Relaxed structures from a DFT study of a Ge dangling bond (backed by two Si and one Ge) near the interface of SiO2 on relaxed Si0.5Ge0.5(001)

They can include metastable forms and reference structures, such as a clean host or a free molecule. Learned potentials proposed many of the starting structures, and made any amorphous part.

A reaction's end (Ge47H5O72Si89, charge +1), relaxed in r2SCAN:
213
Lattice="11.1006 0 0 0 11.1006 0 0.0499 0.6202 30.3851" pbc="T T T"
O 10.419 5.557 0.117
O 10.952 0.369 0.326
O 5.369 9.186 0.417
Ge 6.636 1.164 0.53
Ge 1.675 7.329 0.48
O 3.528 10.96 0.458
Si 4.69 4.785 0.705
Si 6.613 6.301 0.738
Si 0.964 1.476 0.801
Si 9.925 10.282 0.808
Si 9.519 4.456 0.903
Si 5.852 8.302 1.714
Si 2.705 0.326 1.832
Ge 5.622 2.935 1.92
Si 2.845 5.747 1.877
Ge 0.101 8.573 1.927
Si 8.229 0.168 2.049
Ge 10.976 3.046 2.101
Si 8.191 5.652 2.324
Ge 4.228 7.188 3.229
Ge 4.122 1.595 3.295
Si 1.454 4.389 3.306
Ge 9.726 7.182 3.348
Si 6.977 9.746 3.302
Si 1.526 9.901 3.304
Ge 9.596 1.581 3.454
Si 6.93 4.172 3.551
Ge 5.528 11.184 4.643
Ge 0.032 0.132 4.694
Si 2.783 2.999 4.708
Ge 0.029 5.723 4.715
Ge 5.504 5.684 4.735
Si 2.854 8.537 4.699
Si 8.368 8.529 4.766
Si 8.323 2.925 4.923
Ge 1.427 1.57 6.092
Si 4.109 4.341 6.141
Ge 1.458 7.13 6.091
Ge 6.988 7.083 6.103
Si 4.157 9.886 6.117
Si 9.724 9.892 6.13
Ge 6.929 1.462 6.152
Si 9.731 4.354 6.154
Ge 0.036 2.976 7.514
Ge 5.543 2.956 7.501
Si 2.76 5.7 7.513
Si 8.34 5.693 7.516
Ge 0.036 8.529 7.507
Ge 5.58 8.527 7.488
Si 2.785 11.248 7.489
Si 8.343 11.212 7.525
Ge 4.13 1.555 8.901
Ge 9.705 1.55 8.886
Si 1.422 4.338 8.91
Si 6.98 4.315 8.888
Ge 4.148 7.111 8.871
Ge 9.695 7.112 8.894
Si 1.44 9.892 8.902
Si 6.98 9.872 8.903
Si 2.789 2.985 10.283
Si 8.353 2.961 10.268
Ge 5.553 5.688 10.26
Ge 11.09 5.676 10.285
Si 2.8 8.515 10.275
Si 8.319 8.516 10.278
Ge 0.023 11.247 10.296
Ge 5.574 11.251 10.283
Si 9.676 9.876 11.642
Ge 1.443 1.59 11.69
Ge 6.999 1.58 11.684
Si 4.143 4.344 11.665
Si 9.686 4.308 11.678
Ge 1.43 7.079 11.654
Ge 6.956 7.103 11.668
Si 4.169 9.876 11.653
Si 8.303 5.665 13.029
Ge 11.062 8.478 12.987
Si 2.839 11.256 13.022
Ge 0.024 3.002 13.101
Ge 5.6 3.054 13.055
Si 2.768 5.657 13.074
Ge 5.533 8.507 13.077
Si 8.353 11.238 13.056
Si 1.393 9.875 14.266
Ge 4.26 1.569 14.413
Ge 9.699 7 14.404
Si 7.011 9.843 14.419
Ge 9.685 1.587 14.458
Si 1.434 4.333 14.546
Si 6.928 4.448 14.519
Ge 4.068 7.098 14.467
Si 2.61 8.514 15.741
Si 8.31 3.032 15.811
Si 8.373 8.456 15.762
Ge 0.045 11.207 15.754
Ge 5.707 11.241 15.832
Si 2.838 2.907 15.862
Ge 0.04 5.737 15.959
Ge 5.507 5.853 15.966
Si 2.028 0.864 16.821
Si 10.185 9.383 16.943
Ge 3.745 10.239 16.894
Si 0.823 7.736 17.099
Si 7.138 1.555 17.172
Si 4.221 4.27 17.248
Ge 9.809 4.16 17.324
Si 6.954 7.323 17.277
H 10.804 3.087 17.803
O 8.364 0.92 18.102
O 7.623 6.196 18.232
O 6.401 8.481 18.32
Si 5.482 2.63 18.402
O 3.252 5.032 18.383
H 3.874 9.909 18.377
O 9.816 9.836 18.493
O 1.783 0.712 18.721
O 4.261 1.545 18.763
O 1.025 7.646 18.752
H 0.862 0.803 19.031
Si 8.782 5.442 19.065
Si 8.923 10.982 19.205
Si 2.937 1.594 19.646
Si 2.334 4.58 19.638
O 0.854 5.184 19.555
O 9.805 6.582 19.626
O 2.162 2.981 19.66
O 6.063 3.072 19.849
Si 0.304 6.684 19.841
Si 6.571 9.083 19.817
O 7.623 10.313 19.894
O 9.952 0.645 20.246
O 8.073 4.705 20.329
O 5.122 9.61 20.351
Si 6.636 4.184 20.867
O 5.544 5.376 20.91
O 7.074 7.942 20.867
O 3.219 1.032 21.098
O 2.968 4.974 21.056
O 3.874 7.406 21.092
O 0.653 7.154 21.338
Si 4.176 5.894 21.584
Si 4.326 8.881 21.575
Si 10.434 11.395 21.779
O 3.035 9.723 22.034
O 9.918 9.89 21.996
O 0.946 11.41 21.988
O 6.806 3.457 22.281
Si 2.533 11.244 22.273
Si 6.846 7.921 22.478
O 9.769 1.297 22.834
O 5.423 8.672 22.768
Si 0.533 6.913 22.932
O 6.853 6.414 23.034
O 4.191 5.786 23.193
O 11.003 5.474 23.288
O 8.013 8.67 23.256
Si 9.537 9.116 23.36
O 1.971 7.072 23.631
O 10.629 7.977 23.585
O 3.047 0.633 23.711
Si 6.51 3.034 23.81
O 5.101 2.267 23.935
O 9.68 3.502 24.138
Si 9.23 1.979 24.202
O 7.619 1.947 24.254
Si 3.198 6.328 24.364
Si 10.073 4.994 24.524
Si 7.149 5.907 24.554
O 9.568 10.074 24.62
O 6.567 4.396 24.7
O 8.751 5.899 24.718
Si 4.004 1.424 24.768
O 2.718 5.066 25.231
O 3.938 7.401 25.305
O 3.068 2.487 25.526
O 9.809 1.306 25.554
O 6.505 6.967 25.599
O 10.88 5.037 25.911
Si 10.144 10.857 25.874
O 4.689 11.54 25.863
O 0.646 10.657 26.007
Si 3.132 3.91 26.271
Si 5.178 7.575 26.334
O 5.253 9.135 26.765
O 4.582 4.189 26.921
Si 4.492 10.526 27.129
O 9.456 10.269 27.216
O 2.898 10.284 27.298
Si 1.43 10.911 27.41
O 2.127 3.878 27.507
Si 10.601 5.019 27.498
O 1.371 1.389 27.692
O 4.953 6.691 27.669
O 9.095 5.534 27.815
O 10.794 3.508 28.09
Si 5.141 5.137 28.104
O 0.557 6.048 28.181
Si 1.174 2.861 28.298
O 6.689 4.697 28.253
Si 10.14 9.705 28.574
O 0.605 10.165 28.585
O 5.002 11.14 28.552
O 10.187 8.106 28.725
Si 7.962 5.384 28.959
Si 0.147 7.053 29.388
O 4.392 4.961 29.528
O 7.434 6.785 29.632
H 7.404 2.298 29.675
O 1.595 2.833 29.849
O 9.315 10.326 29.81
O 8.571 4.432 30.14
Si 5.044 11.263 30.192
H 2.758 8.949 30.35

A reaction's end (Ge47H5O72Si89, charge +1), relaxed in r2SCAN:
213
Lattice="11.1006 0 0 0 11.1006 0 0.0499 0.6202 30.3851" pbc="T T T"
O 10.454 5.534 0.128
O 10.959 0.369 0.329
O 5.374 9.19 0.416
Ge 6.647 1.163 0.527
Ge 1.69 7.328 0.481
O 3.536 10.966 0.452
Si 4.699 4.785 0.704
Si 6.62 6.302 0.737
Si 0.967 1.479 0.804
Si 9.932 10.282 0.809
Si 9.528 4.449 0.905
Si 5.858 8.304 1.711
Si 2.714 0.329 1.826
Ge 5.634 2.935 1.917
Si 2.855 5.744 1.878
Ge 0.112 8.572 1.924
Si 8.237 0.167 2.05
Ge 10.978 3.04 2.113
Si 8.201 5.653 2.321
Ge 4.238 7.186 3.228
Ge 4.133 1.594 3.291
Si 1.462 4.386 3.307
Ge 9.738 7.181 3.346
Si 6.985 9.744 3.301
Si 1.537 9.9 3.3
Ge 9.601 1.575 3.461
Si 6.941 4.171 3.548
Ge 5.538 11.182 4.641
Ge 0.043 0.128 4.695
Si 2.794 2.997 4.707
Ge 0.039 5.721 4.715
Ge 5.515 5.681 4.734
Si 2.864 8.536 4.696
Si 8.378 8.527 4.764
Si 8.331 2.924 4.925
Ge 1.44 1.566 6.09
Si 4.121 4.338 6.139
Ge 1.469 7.128 6.089
Ge 7 7.079 6.101
Si 4.168 9.883 6.115
Si 9.735 9.887 6.13
Ge 6.938 1.459 6.151
Si 9.742 4.351 6.153
Ge 0.049 2.972 7.512
Ge 5.554 2.952 7.501
Si 2.772 5.697 7.511
Si 8.351 5.689 7.515
Ge 0.049 8.525 7.507
Ge 5.592 8.524 7.486
Si 2.797 11.243 7.488
Si 8.354 11.209 7.524
Ge 4.143 1.549 8.901
Ge 9.718 1.545 8.885
Si 1.436 4.334 8.907
Si 6.992 4.311 8.887
Ge 4.161 7.109 8.87
Ge 9.708 7.107 8.893
Si 1.455 9.886 8.902
Si 6.991 9.869 8.902
Si 2.802 2.979 10.28
Si 8.366 2.955 10.266
Ge 5.566 5.683 10.258
Ge 11.106 5.672 10.283
Si 2.815 8.511 10.279
Si 8.333 8.513 10.275
Ge 0.04 11.243 10.295
Ge 5.587 11.245 10.285
Si 9.692 9.871 11.639
Ge 1.464 1.582 11.69
Ge 7.015 1.575 11.683
Si 4.157 4.337 11.662
Si 9.704 4.301 11.673
Ge 1.445 7.069 11.656
Ge 6.967 7.103 11.664
Si 4.181 9.873 11.659
Si 8.321 5.661 13.021
Ge 11.092 8.484 12.987
Si 2.856 11.258 13.032
Ge 0.04 2.998 13.097
Ge 5.603 3.035 13.052
Si 2.782 5.645 13.077
Ge 5.547 8.502 13.079
Si 8.371 11.233 13.053
Si 1.405 9.881 14.276
Ge 4.267 1.573 14.428
Ge 9.696 7.015 14.396
Si 7.032 9.841 14.413
Ge 9.738 1.554 14.456
Si 1.473 4.287 14.549
Si 6.928 4.463 14.497
Ge 4.081 7.086 14.464
Si 2.641 8.52 15.731
Si 8.278 2.97 15.759
Si 8.388 8.469 15.775
Ge 0.096 11.207 15.789
Ge 5.72 11.23 15.818
Si 2.841 2.857 15.907
Ge 0.117 5.778 15.939
Ge 5.511 5.841 15.969
Ge 3.764 10.244 16.883
Si 2.03 0.834 16.988
Si 10.187 9.41 16.97
Si 0.853 7.784 17.114
Si 7.125 1.541 17.184
Ge 9.6 4.405 17.171
Si 4.226 4.262 17.258
Si 6.93 7.35 17.265
H 10.664 2.562 17.868
O 8.391 0.94 18.079
O 7.626 6.23 18.234
H 11.022 3.041 18.34
O 6.364 8.48 18.319
H 3.947 9.866 18.345
Si 5.498 2.64 18.434
O 3.268 5.074 18.367
O 9.78 9.832 18.514
O 1.835 0.733 18.648
O 1.071 7.66 18.758
O 4.325 1.572 18.859
Si 8.759 5.535 19.14
Si 8.905 11 19.216
O 0.848 5.182 19.493
Si 2.878 1.553 19.584
O 2.19 3.004 19.607
Si 2.344 4.585 19.609
O 9.836 6.64 19.616
O 6.218 3.122 19.803
Si 0.344 6.691 19.833
Si 6.531 9.108 19.81
O 7.564 10.347 19.848
O 9.846 0.674 20.299
O 5.085 9.626 20.347
O 8.092 4.817 20.418
Si 6.65 4.218 20.894
O 5.514 5.365 20.907
O 7.054 7.975 20.864
O 2.933 5.009 21.038
O 3.131 1.046 21.076
O 3.864 7.42 21.09
O 0.691 7.114 21.337
Si 4.15 5.906 21.577
Si 4.29 8.904 21.575
Si 10.387 11.394 21.793
O 2.993 9.732 22.031
O 9.89 9.873 21.985
O 0.886 11.409 22.057
O 6.802 3.469 22.296
Si 2.484 11.26 22.257
Si 6.817 7.952 22.478
O 5.394 8.699 22.765
O 9.698 1.264 22.868
Si 0.525 6.882 22.93
O 6.827 6.437 23.023
O 4.165 5.79 23.185
O 11.001 5.436 23.274
O 7.98 8.693 23.269
Si 9.52 9.1 23.348
O 10.579 7.926 23.542
O 3.032 0.638 23.695
O 1.942 7.065 23.663
Si 6.482 3.052 23.825
O 5.073 2.285 23.933
Si 9.196 1.963 24.233
O 9.692 3.472 24.176
O 7.585 1.977 24.3
Si 3.187 6.326 24.37
Si 10.067 4.978 24.518
Si 7.135 5.922 24.539
O 9.601 10.03 24.625
O 6.525 4.425 24.698
O 8.737 5.878 24.686
Si 3.982 1.42 24.755
O 2.727 5.06 25.24
O 3.938 7.4 25.302
O 3.053 2.475 25.537
O 9.76 1.271 25.581
O 6.513 6.989 25.592
O 4.676 11.535 25.849
O 10.875 5.065 25.904
Si 10.138 10.83 25.881
O 0.643 10.667 26.022
Si 3.134 3.899 26.278
Si 5.178 7.578 26.329
O 5.245 9.136 26.769
O 4.585 4.17 26.931
Si 4.487 10.532 27.123
O 9.454 10.226 27.218
O 2.896 10.293 27.314
Si 1.426 10.915 27.424
O 2.129 3.88 27.515
Si 10.604 5.032 27.49
O 1.364 1.39 27.72
O 4.958 6.682 27.658
O 9.099 5.547 27.815
O 10.793 3.519 28.081
Si 5.147 5.131 28.1
O 0.564 6.055 28.176
Si 1.169 2.87 28.304
O 6.695 4.695 28.254
O 5.009 11.146 28.545
Si 10.139 9.691 28.584
O 0.602 10.156 28.593
O 10.185 8.096 28.762
Si 7.968 5.386 28.957
Si 0.162 7.045 29.397
O 4.4 4.964 29.528
O 7.439 6.786 29.632
H 7.421 2.298 29.677
O 9.314 10.329 29.813
O 1.583 2.856 29.858
O 8.58 4.435 30.138
Si 5.052 11.265 30.184
H 2.772 8.949 30.355

A reaction's end (Ge47H5O72Si89, charge +1), relaxed in HSE06:
213
Lattice="11.1006 0 0 0 11.1006 0 0.0499 0.6202 30.3851" pbc="T T T"
O 10.434 5.556 0.155
O 10.951 0.361 0.355
O 5.373 9.183 0.434
Ge 6.65 1.155 0.535
Ge 1.69 7.321 0.506
O 3.544 10.959 0.466
Si 4.703 4.792 0.725
Si 0.961 1.475 0.797
Si 6.621 6.3 0.767
Si 9.933 10.271 0.831
Si 9.524 4.456 0.924
Si 5.857 8.302 1.729
Si 2.711 0.331 1.826
Ge 5.635 2.929 1.923
Si 2.857 5.741 1.9
Ge 0.114 8.566 1.948
Si 8.235 0.159 2.063
Ge 10.985 3.04 2.117
Si 8.198 5.648 2.346
Ge 4.236 7.187 3.243
Ge 4.128 1.595 3.298
Si 1.464 4.381 3.322
Si 6.985 9.739 3.315
Si 1.539 9.905 3.31
Ge 9.735 7.179 3.366
Ge 9.6 1.574 3.465
Si 6.936 4.162 3.56
Ge 5.533 11.179 4.645
Ge 0.04 0.127 4.701
Si 2.792 2.994 4.719
Ge 0.037 5.715 4.726
Ge 5.512 5.677 4.741
Si 2.863 8.54 4.705
Si 8.374 8.525 4.779
Si 8.329 2.919 4.933
Ge 1.437 1.562 6.099
Si 4.117 4.337 6.148
Ge 1.468 7.128 6.096
Ge 6.997 7.073 6.111
Si 4.164 9.883 6.124
Si 9.732 9.888 6.138
Ge 6.935 1.453 6.157
Si 9.737 4.348 6.162
Ge 5.551 2.949 7.504
Ge 0.044 2.969 7.518
Si 2.768 5.695 7.518
Si 8.348 5.683 7.522
Ge 0.044 8.523 7.513
Ge 5.588 8.52 7.491
Si 2.793 11.239 7.495
Si 8.351 11.205 7.53
Ge 4.137 1.548 8.905
Ge 9.715 1.542 8.891
Si 1.431 4.331 8.911
Si 6.991 4.305 8.891
Ge 4.156 7.106 8.876
Ge 9.703 7.105 8.898
Si 1.452 9.882 8.907
Si 6.989 9.864 8.904
Si 2.794 2.977 10.283
Si 8.363 2.953 10.271
Ge 5.562 5.676 10.258
Ge 11.1 5.667 10.286
Si 2.807 8.507 10.283
Si 8.327 8.512 10.277
Ge 0.037 11.238 10.299
Ge 5.582 11.241 10.284
Si 9.688 9.865 11.639
Ge 1.456 1.582 11.697
Ge 7.009 1.569 11.681
Si 4.147 4.333 11.661
Si 9.696 4.299 11.679
Ge 1.439 7.066 11.66
Ge 6.965 7.094 11.662
Si 4.175 9.87 11.657
Ge 5.602 3.037 13.044
Si 8.317 5.662 13.023
Ge 11.072 8.47 12.989
Si 2.85 11.247 13.031
Si 8.37 11.23 13.048
Ge 0.034 2.998 13.106
Si 2.774 5.637 13.075
Ge 5.537 8.491 13.072
Si 1.395 9.872 14.266
Ge 4.258 1.581 14.422
Ge 9.71 6.988 14.41
Si 7.045 9.814 14.394
Ge 9.707 1.565 14.46
Si 6.917 4.455 14.491
Ge 4.068 7.084 14.462
Si 1.462 4.302 14.557
Si 2.613 8.509 15.726
Si 8.318 3.051 15.766
Si 8.381 8.44 15.77
Ge 0.092 11.211 15.764
Ge 5.692 11.17 15.784
Si 2.827 2.859 15.897
Ge 0.071 5.729 15.953
Ge 5.504 5.834 15.959
Si 10.194 9.393 16.926
Ge 3.724 10.24 16.88
Si 2.013 0.852 16.978
Si 7.011 1.615 17.049
Si 0.83 7.744 17.1
Si 4.192 4.274 17.247
Ge 9.786 4.194 17.324
Si 6.935 7.31 17.267
H 10.689 3.038 17.843
H 9.17 1.746 18.025
O 8.468 1.08 18.159
O 7.614 6.208 18.241
O 6.35 8.457 18.301
H 3.934 9.868 18.34
Si 5.456 2.66 18.424
O 3.238 5.081 18.352
O 9.787 9.865 18.475
O 1.818 0.762 18.638
O 1.041 7.656 18.747
O 4.316 1.568 18.85
Si 8.779 5.483 19.082
Si 8.949 10.956 19.274
O 0.843 5.19 19.519
Si 2.869 1.562 19.578
O 2.213 3.017 19.633
Si 2.333 4.598 19.611
O 9.819 6.623 19.591
O 7.524 10.393 19.725
O 6.237 3.107 19.763
Si 0.316 6.69 19.827
Si 6.515 9.112 19.769
O 9.858 0.655 20.337
O 5.085 9.637 20.322
O 8.105 4.788 20.384
Si 6.671 4.199 20.863
O 5.525 5.333 20.904
O 7.091 8.048 20.855
O 2.943 5.039 21.024
O 3.128 1.035 21.062
O 3.923 7.425 21.09
O 0.651 7.135 21.331
Si 4.174 5.903 21.572
Si 4.313 8.916 21.565
Si 10.416 11.399 21.844
O 3.013 9.732 22.026
O 9.892 9.89 22.019
O 0.908 11.399 22.08
O 6.819 3.433 22.258
Si 2.51 11.258 22.259
Si 6.833 7.986 22.464
O 5.423 8.75 22.748
O 9.737 1.288 22.895
Si 0.519 6.888 22.922
O 6.819 6.468 22.991
O 4.168 5.792 23.178
O 10.985 5.451 23.271
O 7.996 8.693 23.278
Si 9.529 9.101 23.377
O 1.943 7.05 23.643
O 10.6 7.943 23.562
O 3.06 0.636 23.692
Si 6.498 3.047 23.793
O 5.113 2.247 23.913
O 9.757 3.473 24.233
O 7.62 2.01 24.299
Si 9.227 1.979 24.265
Si 3.186 6.322 24.36
Si 10.068 5.001 24.526
Si 7.116 5.929 24.501
O 6.502 4.434 24.639
O 8.713 5.864 24.656
O 9.585 10.029 24.651
Si 4.013 1.414 24.752
O 2.741 5.059 25.238
O 3.929 7.4 25.293
O 3.1 2.488 25.519
O 9.759 1.261 25.607
O 6.496 6.986 25.561
O 10.859 5.151 25.913
Si 10.132 10.822 25.906
O 4.686 11.533 25.858
O 0.634 10.645 26.029
Si 3.151 3.902 26.277
Si 5.173 7.578 26.313
O 5.239 9.133 26.755
O 4.587 4.181 26.952
Si 4.489 10.527 27.127
O 9.452 10.224 27.244
O 2.897 10.297 27.308
Si 1.425 10.91 27.422
O 2.13 3.865 27.497
Si 10.597 5.048 27.497
O 4.97 6.689 27.645
O 1.356 1.387 27.69
O 9.096 5.553 27.841
O 10.788 3.517 28.03
Si 5.152 5.146 28.114
O 0.565 6.035 28.216
Si 1.157 2.863 28.277
O 6.695 4.703 28.276
Si 10.15 9.688 28.601
O 0.609 10.164 28.6
O 5.008 11.124 28.555
O 10.208 8.095 28.76
Si 7.967 5.39 28.982
Si 0.162 7.04 29.421
O 4.406 5.001 29.542
H 7.425 2.292 29.685
O 7.435 6.782 29.663
O 1.548 2.84 29.834
O 9.328 10.311 29.834
O 8.582 4.437 30.156
Si 5.053 11.253 30.194
H 2.773 8.937 30.369

A reaction's end (Ge47H5O72Si89, charge +1), relaxed in HSE06:
213
Lattice="11.1006 0 0 0 11.1006 0 0.0499 0.6202 30.3851" pbc="T T T"
O 10.439 5.549 0.155
O 10.953 0.358 0.356
O 5.378 9.183 0.429
Ge 6.651 1.155 0.533
Ge 1.69 7.319 0.501
O 3.546 10.956 0.471
Si 4.704 4.79 0.73
Si 0.964 1.47 0.801
Si 6.622 6.299 0.767
Si 9.933 10.268 0.827
Si 9.525 4.453 0.925
Si 5.859 8.303 1.726
Si 2.714 0.329 1.83
Ge 5.639 2.928 1.925
Si 2.858 5.742 1.9
Ge 0.116 8.565 1.943
Si 8.237 0.159 2.06
Ge 10.987 3.039 2.117
Si 8.201 5.649 2.346
Ge 4.238 7.189 3.241
Ge 4.132 1.596 3.299
Si 1.467 4.382 3.321
Si 6.987 9.74 3.313
Si 1.541 9.903 3.309
Ge 9.739 7.18 3.364
Ge 9.603 1.574 3.464
Si 6.941 4.163 3.56
Ge 5.537 11.181 4.645
Ge 0.044 0.128 4.699
Si 2.796 2.997 4.718
Ge 0.041 5.718 4.725
Ge 5.517 5.68 4.738
Si 2.867 8.541 4.705
Si 8.378 8.528 4.776
Si 8.334 2.921 4.933
Ge 1.441 1.564 6.097
Si 4.122 4.34 6.146
Ge 1.472 7.129 6.095
Ge 7.001 7.076 6.108
Si 4.169 9.885 6.122
Si 9.736 9.89 6.136
Ge 6.939 1.455 6.156
Si 9.742 4.35 6.16
Ge 0.05 2.973 7.515
Ge 5.557 2.954 7.502
Si 2.775 5.698 7.516
Si 8.354 5.687 7.52
Ge 0.05 8.527 7.51
Ge 5.594 8.524 7.489
Si 2.799 11.243 7.493
Si 8.356 11.208 7.528
Ge 9.72 1.547 8.887
Ge 4.144 1.551 8.903
Si 1.439 4.334 8.909
Si 6.996 4.311 8.889
Ge 4.162 7.111 8.873
Ge 9.709 7.109 8.896
Si 1.458 9.887 8.905
Si 6.995 9.867 8.904
Si 2.803 2.982 10.281
Si 8.368 2.958 10.266
Ge 5.569 5.684 10.258
Ge 11.109 5.673 10.282
Si 2.816 8.513 10.28
Si 8.334 8.514 10.277
Ge 0.043 11.245 10.294
Ge 5.59 11.246 10.284
Si 9.695 9.873 11.634
Ge 1.466 1.584 11.691
Ge 7.018 1.577 11.68
Si 4.158 4.339 11.659
Si 9.705 4.305 11.671
Ge 1.448 7.071 11.656
Ge 6.969 7.103 11.666
Si 4.182 9.875 11.656
Ge 5.605 3.038 13.044
Si 8.326 5.661 13.019
Ge 11.092 8.488 12.982
Si 8.375 11.233 13.045
Si 2.861 11.257 13.029
Ge 0.041 3.003 13.094
Si 2.786 5.646 13.074
Ge 5.547 8.505 13.078
Si 1.409 9.882 14.271
Ge 4.271 1.574 14.421
Ge 9.738 1.556 14.449
Ge 9.702 7.018 14.392
Si 7.037 9.844 14.404
Si 1.478 4.292 14.544
Si 6.933 4.459 14.491
Ge 4.08 7.089 14.465
Si 2.635 8.523 15.73
Si 8.274 2.963 15.752
Si 8.391 8.474 15.765
Ge 0.103 11.211 15.774
Ge 5.726 11.233 15.808
Si 2.845 2.859 15.893
Ge 0.125 5.788 15.923
Ge 5.518 5.839 15.96
Ge 3.768 10.249 16.872
Si 2.038 0.841 16.972
Si 10.189 9.42 16.958
Si 0.845 7.79 17.114
Si 7.123 1.544 17.185
Si 4.228 4.258 17.242
Ge 9.611 4.398 17.164
Si 6.943 7.343 17.253
H 10.677 2.647 17.77
O 8.379 0.954 18.096
O 7.67 6.22 18.191
H 10.982 3.134 18.281
O 6.374 8.456 18.318
H 3.951 9.872 18.335
Si 5.487 2.638 18.422
O 3.274 5.068 18.351
O 9.782 9.854 18.496
O 1.831 0.749 18.629
O 4.315 1.57 18.837
O 1.05 7.658 18.756
Si 8.765 5.52 19.134
Si 8.903 11.004 19.215
O 0.858 5.181 19.476
Si 2.875 1.558 19.569
O 2.195 3.01 19.599
Si 2.354 4.588 19.595
O 9.838 6.614 19.633
O 6.186 3.126 19.796
Si 0.344 6.68 19.834
Si 6.535 9.096 19.802
O 7.57 10.331 19.836
O 9.838 0.668 20.309
O 5.088 9.617 20.326
O 8.075 4.799 20.392
Si 6.638 4.208 20.887
O 5.515 5.361 20.927
O 7.051 7.973 20.864
O 2.94 5.02 21.018
O 3.13 1.053 21.06
O 3.875 7.426 21.098
O 0.693 7.089 21.34
Si 4.149 5.911 21.58
Si 4.298 8.915 21.565
Si 10.396 11.399 21.799
O 3.005 9.748 22.017
O 9.912 9.879 22.004
O 0.895 11.421 22.047
Si 2.491 11.271 22.247
O 6.809 3.453 22.281
Si 6.814 7.966 22.476
O 5.401 8.728 22.755
O 9.714 1.265 22.879
Si 0.516 6.868 22.933
O 6.812 6.458 23.03
O 4.139 5.791 23.184
O 10.994 5.426 23.282
O 7.98 8.708 23.254
Si 9.521 9.096 23.351
O 10.563 7.908 23.529
O 3.037 0.647 23.685
O 1.923 7.058 23.681
Si 6.489 3.044 23.812
O 5.101 2.247 23.921
Si 9.217 1.956 24.249
O 9.751 3.45 24.223
O 7.61 1.999 24.301
Si 3.176 6.325 24.378
Si 10.069 4.973 24.532
Si 7.119 5.916 24.534
O 9.595 9.995 24.646
Si 3.996 1.412 24.75
O 6.497 4.423 24.672
O 8.717 5.841 24.672
O 2.736 5.061 25.256
O 3.938 7.397 25.301
O 3.09 2.486 25.526
O 9.751 1.238 25.591
O 6.506 6.976 25.596
O 10.86 5.113 25.92
Si 10.13 10.802 25.895
O 4.667 11.523 25.852
O 0.634 10.636 26.03
Si 3.145 3.897 26.286
Si 5.175 7.573 26.33
O 5.239 9.13 26.767
O 4.581 4.173 26.963
Si 4.482 10.523 27.128
O 9.45 10.211 27.237
O 2.892 10.288 27.317
Si 1.42 10.902 27.423
O 2.124 3.859 27.506
Si 10.595 5.033 27.503
O 1.351 1.379 27.695
O 4.958 6.684 27.66
O 9.094 5.543 27.843
O 10.785 3.509 28.054
Si 5.146 5.141 28.123
O 0.56 6.032 28.212
Si 1.155 2.854 28.286
O 6.69 4.7 28.282
Si 10.144 9.682 28.598
O 0.603 10.155 28.601
O 5.003 11.129 28.553
O 10.2 8.089 28.766
Si 7.964 5.386 28.984
Si 0.16 7.035 29.418
O 4.402 4.991 29.551
H 7.427 2.292 29.684
O 7.436 6.781 29.664
O 1.558 2.83 29.841
O 9.324 10.312 29.831
O 8.579 4.436 30.161
Si 5.053 11.253 30.192
H 2.774 8.935 30.365
